Relaxed surfaces of Sc4Se2S (Cmmm)

Miller indices refer to the conventional cell with roughly a = 7.5 Å, b = 10.6 Å, c = 3.8 Å. A slab's termination, or an adsorbate's site, needn't be the most stable one. Unless it was free, the lattice is the bulk crystal's, which may come from another functional.

A (201) slab (4 S, 16 Sc and 8 Se atoms), relaxed in r2SCAN:
28
Lattice="7.4754 0 0 0.0485 7.4752 0 0 0 22.9583" pbc="T T F"
Se 4.699 0.935 7.15
Se 0.966 4.692 7.15
S 4.708 4.677 7.497
Sc 2.889 2.87 7.739
Sc 6.519 2.867 7.722
Sc 2.909 6.5 7.722
Sc 6.527 6.485 7.977
Sc 0.987 0.981 10.044
Sc 4.649 0.973 9.958
Sc 1.003 4.643 9.958
Sc 4.713 4.682 10.109
S 2.854 2.836 10.257
Se 6.553 2.815 10.311
Se 2.858 6.534 10.311
Se 4.664 0.902 12.647
Se 0.933 4.658 12.647
S 0.887 0.882 12.701
Sc 6.553 6.51 12.85
Sc 2.755 2.737 12.915
Sc 6.568 2.745 13.001
Sc 2.787 6.55 13.001
Sc 4.738 4.708 14.981
Sc 0.853 0.847 15.22
Sc 4.698 0.85 15.236
Sc 0.881 4.693 15.236
S 6.558 6.515 15.461
Se 6.519 2.782 15.808
Se 2.825 6.5 15.808

A (010) slab (3 S, 12 Sc and 6 Se atoms), relaxed in r2SCAN with the first 7 atoms held:
21
Lattice="3.7599 0 0 0 7.4794 0 0 0 28.1438" pbc="T T F"
Sc 1.88 3.74 12.719
Se 0 1.87 12.791
Se 0 5.61 12.791
Sc 1.88 0 12.863
S 1.88 0 15.425
Sc 0 1.797 15.425
Sc 0 5.683 15.425
Se 0 1.839 7.334
Se 0 5.641 7.334
Sc 1.88 3.74 7.788
Sc 1.88 0 8.179
Sc 0 1.946 10.113
Sc 0 5.533 10.113
S 1.88 3.74 10.231
Se 0 1.898 18.02
Se 0 5.582 18.02
Sc 1.88 0 18.107
Sc 1.88 3.74 18.388
Sc 0 1.977 20.61
Sc 0 5.502 20.61
S 1.88 3.74 21.005

A (130) slab (8 S, 32 Sc and 16 Se atoms), relaxed in r2SCAN:
56
Lattice="7.5199 0 0 0 12.3946 0 0 0 27.6173" pbc="T T F"
Se 0 0.505 7.435
Sc 0 4.873 8.464
Sc 3.76 4.927 8.474
Se 3.76 9.648 8.728
Se 0 9.504 8.827
Sc 1.762 11.515 8.844
Sc 5.758 11.515 8.844
S 1.903 3.329 9.057
S 5.616 3.329 9.057
Sc 0 1.695 9.79
Sc 3.76 1.743 9.92
Sc 1.93 8.072 9.939
Sc 5.589 8.072 9.939
Se 3.76 6.243 10.646
Se 0 6.271 10.587
Sc 3.76 10.725 11.344
Sc 1.86 4.55 11.439
Sc 5.66 4.55 11.439
Sc 0 10.645 11.405
Se 0 2.816 12.208
S 1.894 9.073 12.245
S 5.626 9.073 12.245
Se 3.76 2.882 12.256
Sc 0 7.412 12.936
Sc 1.899 1.148 13.021
Sc 5.621 1.148 13.021
Sc 3.76 7.431 12.968
Se 0 11.836 13.806
Se 3.76 11.807 13.811
Sc 0 3.818 14.649
Sc 1.861 10.101 14.597
Sc 5.659 10.101 14.597
Sc 3.76 3.837 14.682
S 1.866 2.176 15.372
S 5.654 2.176 15.372
Se 0 8.367 15.361
Se 3.76 8.433 15.409
Sc 3.76 0.604 16.212
Sc 1.9 6.7 16.178
Sc 5.62 6.7 16.178
Sc 0 0.524 16.273
Se 0 5.006 16.971
Se 3.76 4.979 17.03
Sc 1.83 3.177 17.679
Sc 5.69 3.177 17.679
Sc 0 9.506 17.697
Sc 3.76 9.555 17.828
S 1.857 7.921 18.561
S 5.663 7.921 18.561
Se 3.76 1.745 18.791
Sc 1.998 12.129 18.773
Sc 5.522 12.129 18.773
Se 0 1.602 18.889
Sc 0 6.322 19.143
Sc 3.76 6.376 19.154
Se 3.76 10.744 20.183

A (150) slab (12 S, 48 Sc and 24 Se atoms), relaxed in r2SCAN with the first 32 atoms held:
84
Lattice="7.5199 0 0 0 19.4265 0 0 0 27.1204" pbc="T T F"
Sc 0 10.357 11.507
Sc 3.76 10.357 11.507
Sc 1.88 0.734 11.556
Sc 5.64 0.734 11.556
S 1.88 8.628 11.994
S 5.64 8.628 11.994
Se 0 18.341 11.994
Se 3.76 18.341 11.994
Sc 1.88 16.522 12.432
Sc 5.64 16.522 12.432
Sc 0 6.899 12.482
Sc 3.76 6.899 12.482
Se 0 14.742 13.009
Se 3.76 14.742 13.009
Sc 0 3.158 13.535
Sc 3.76 3.158 13.535
Sc 1.88 12.961 13.585
Sc 5.64 12.961 13.585
S 1.88 1.429 14.023
S 5.64 1.429 14.023
Se 0 11.142 14.023
Se 3.76 11.142 14.023
Sc 1.88 9.323 14.461
Sc 5.64 9.323 14.461
Sc 0 19.126 14.51
Sc 3.76 19.126 14.51
Se 0 7.543 15.037
Se 3.76 7.543 15.037
Sc 1.88 5.762 15.613
Sc 5.64 5.762 15.613
Sc 0 15.386 15.564
Sc 3.76 15.386 15.564
Sc 0 4.879 7.6
Sc 3.76 4.879 7.6
S 1.88 3.151 7.657
S 5.64 3.151 7.657
Se 0 13.242 7.985
Se 3.76 13.242 7.985
Sc 0 1.688 8.575
Sc 3.76 1.688 8.575
Se 0 9.696 8.755
Se 3.76 9.696 8.755
Sc 1.88 11.675 8.968
Sc 5.64 11.675 8.968
Sc 0 17.693 9.521
Sc 3.76 17.693 9.521
Sc 1.88 8.006 9.597
Sc 5.64 8.006 9.597
Se 0 6.093 9.929
Se 3.76 6.093 9.929
S 1.88 15.975 9.868
S 5.64 15.975 9.868
Sc 1.88 4.184 10.114
Sc 5.64 4.184 10.114
Sc 0 14.248 10.351
Sc 3.76 14.248 10.351
Se 0 2.547 11.028
Se 3.76 2.547 11.028
S 1.88 13.648 15.964
S 5.64 13.648 15.964
Se 0 3.916 16.053
Se 3.76 3.916 16.053
Sc 1.88 2.012 16.457
Sc 5.64 2.012 16.457
Sc 0 11.943 16.575
Sc 3.76 11.943 16.575
Sc 1.88 17.757 16.906
Sc 5.64 17.757 16.906
Se 0 0.288 17.251
Se 3.76 0.288 17.251
Sc 0 8.291 17.554
Sc 3.76 8.291 17.554
S 1.88 6.602 18.17
S 5.64 6.602 18.17
Se 0 16.226 18.221
Se 3.76 16.226 18.221
Sc 1.88 14.287 18.325
Sc 5.64 14.287 18.325
Sc 0 4.931 18.398
Sc 3.76 4.931 18.398
Sc 1.88 10.716 18.779
Sc 5.64 10.716 18.779
Se 0 12.596 19.336
Se 3.76 12.596 19.336

A (150) slab (6 S, 24 Sc and 12 Se atoms), relaxed in r2SCAN with the first 16 atoms held:
42
Lattice="3.7599 0 0 0 19.4265 0 0 0 26.544" pbc="T T F"
Se 0 2.514 10.98
Sc 0 10.357 11.507
Sc 1.88 0.734 11.556
S 1.88 8.628 11.994
Se 0 18.341 11.994
Sc 1.88 16.522 12.432
Sc 0 6.899 12.482
Se 0 14.742 13.009
Sc 0 3.158 13.535
Sc 1.88 12.961 13.585
S 1.88 1.429 14.023
Se 0 11.142 14.023
Sc 1.88 9.323 14.461
Sc 0 19.126 14.51
Se 0 7.543 15.037
Sc 0 15.386 15.564
Sc 0 4.87 7.604
S 1.88 3.149 7.693
Sc 1.88 15.181 7.723
Se 0 13.291 7.771
Sc 0 1.643 8.553
Se 0 9.769 8.753
Sc 1.88 11.732 9.089
Sc 0 17.532 9.454
Sc 1.88 8.065 9.578
Se 0 6.124 9.908
S 1.88 15.877 10.046
Sc 1.88 4.202 10.159
Sc 0 14.134 10.416
Sc 1.88 5.858 15.88
S 1.88 13.611 16.011
Se 0 3.933 16.121
Sc 1.88 1.989 16.43
Sc 0 11.908 16.588
Sc 1.88 17.75 16.921
Se 0 0.291 17.266
Sc 0 8.416 17.461
Se 0 16.204 18.221
S 1.88 6.933 18.342
Sc 0 5.219 18.416
Sc 1.88 14.223 18.4
Se 0 12.498 19.13

A (150) slab (12 S, 48 Sc and 24 Se atoms), relaxed in r2SCAN with the first 30 atoms held:
84
Lattice="7.5199 0 0 0 19.4265 0 0 0 27.071" pbc="T T F"
Se 0 4.685 11.507
Se 3.76 4.685 11.507
Sc 0 12.528 12.034
Sc 3.76 12.528 12.034
Sc 1.88 2.905 12.083
Sc 5.64 2.905 12.083
Se 0 1.085 12.521
Se 3.76 1.085 12.521
S 1.88 10.799 12.521
S 5.64 10.799 12.521
Sc 0 9.069 13.009
Sc 3.76 9.069 13.009
Sc 1.88 18.693 12.959
Sc 5.64 18.693 12.959
Se 0 16.912 13.535
Se 3.76 16.912 13.535
Sc 0 5.329 14.062
Sc 3.76 5.329 14.062
Sc 1.88 15.132 14.112
Sc 5.64 15.132 14.112
S 1.88 3.6 14.55
S 5.64 3.6 14.55
Se 0 13.313 14.55
Se 3.76 13.313 14.55
Sc 0 1.87 15.037
Sc 3.76 1.87 15.037
Sc 1.88 11.493 14.988
Sc 5.64 11.493 14.988
Se 0 9.713 15.564
Se 3.76 9.713 15.564
Se 0 19.086 7.329
Sc 0 7.036 8.127
Sc 3.76 7.037 8.124
S 1.882 5.319 8.195
S 5.638 5.319 8.195
Se 3.76 15.472 8.245
Sc 1.814 17.344 8.208
Sc 5.706 17.344 8.208
Se 0 15.42 8.373
Sc 0 3.842 9.075
Sc 3.76 3.836 9.081
Se 3.76 11.922 9.265
Se 0 11.951 9.287
Sc 1.913 13.9 9.626
Sc 5.607 13.9 9.626
Sc 0 0.313 9.918
Sc 3.76 0.303 10.024
Sc 1.877 10.239 10.11
Sc 5.643 10.239 10.11
Se 0 8.296 10.43
Se 3.76 8.297 10.427
S 1.875 18.058 10.547
S 5.645 18.058 10.547
Sc 1.881 6.369 10.662
Sc 5.639 6.369 10.662
Sc 3.76 16.296 10.933
Sc 0 16.3 10.967
Sc 0 17.528 16.138
Sc 3.76 17.525 16.104
Sc 1.879 8.029 16.409
Sc 5.641 8.029 16.409
S 1.885 15.767 16.524
S 5.634 15.767 16.524
Se 0 6.101 16.644
Se 3.76 6.102 16.641
Sc 1.883 4.159 16.961
Sc 5.637 4.159 16.961
Sc 0 14.095 17.047
Sc 3.76 14.085 17.153
Sc 1.847 0.498 17.445
Sc 5.673 0.498 17.445
Se 3.76 2.447 17.784
Se 0 2.476 17.806
Sc 0 10.562 17.99
Sc 3.76 10.556 17.996
Se 3.76 18.404 18.698
Se 0 18.353 18.826
Sc 0 7.361 18.947
Sc 3.76 7.362 18.944
S 1.878 9.079 18.876
S 5.642 9.079 18.876
Sc 1.946 16.481 18.863
Sc 5.574 16.481 18.863
Se 3.76 14.739 19.742
